AlGaTeSe4 (I-4)

AlGaTeSe4 was modelled from Al2TeSe4 (I4/m; itself a constructed crystal) by replacing 50% of the Al by Ga in an ordered pattern.

Method
HSE06: hybrid DFT (VASP), gave the structure
r2SCAN: meta-GGA DFT (VASP), relaxed for itself
PET-OMAD-S: machine-learned potential, relaxed for itself
r2SCAN+D3(BJ): meta-GGA DFT (GPAW), relaxed for itself

Computing times, on virtual CPUs of a shared AMD EPYC server
Method | k-points | One run
HSE06 (VASP) | 3×3×3 | not given
r2SCAN (VASP) | 5×5×5 | not given
r2SCAN+D3(BJ) (GPAW) | 5×5×5 | 71 s on 2 CPUs
MS-B86bl (VASP) | 5×5×5 | not given
sX-LDA (VASP) | 3×3×3 | not given
PET-OMAD-S | n/a | under 1 s on 1 CPU
One run is the wall time to compute the 7-atom cell from scratch, at fixed geometry with those k-points, plus any analysis of its bands, orbitals and charges, which differs between methods. Semilocal runs correct the energies, forces and stresses of HSE06 (VASP) and sX-LDA (VASP) for a coarse k-mesh, and a single run's time leaves them out.

Spin-orbit coupling is left out of the properties listed below, though the crystal holds Te. The HSE06 k-mesh is coarse, which can put its gap about 0.05 eV off.

Properties
Property | HSE06 | r2SCAN | PET-OMAD-S | r2SCAN+D3(BJ)
Band gap (eV) | 2.31 | 1.76 | n/a | 1.78
Formation energy (eV/atom) | −0.609 | −0.618 | −0.502 | −0.616
Volume per atom (Å³) | 27.02 | 26.84 | 25.07 | 25.61
Bulk modulus (GPa) | 17 | 22 | 24 | n/a
Harmonic-mean hole mass (m_e) | n/a | 0.98 | n/a | 0.94
Shear modulus (GPa) | 19 | 21 | 23 | n/a
Debye temperature from elasticity (K) | 217 | 231 | 234 | n/a

In HSE06 the gap is indirect.

Stability
At 0 K, PBEsol in the program VASP finds no imaginary vibration at the zone centre.

Structure
The crystal is tetragonal (I-4). Its primitive cell in POSCAR format:
AlGaTeSe4
1.0
-3.8428 3.8428 3.2026
3.8428 -3.8428 3.2026
3.8428 3.8428 -3.2026
Ga Al Se Te
1 1 4 1
Direct
0.75 0.25 0.5
0.25 0.75 0.5
0.164 0.3301 0.4905
0.8396 0.6735 0.5095
0.6699 0.1604 0.8339
0.3265 0.836 0.1661
0 0 0

Al has 4 Se at 2.41 Å; Ga has 4 Se at 2.43 Å; Te has 4 Se at 2.81 Å.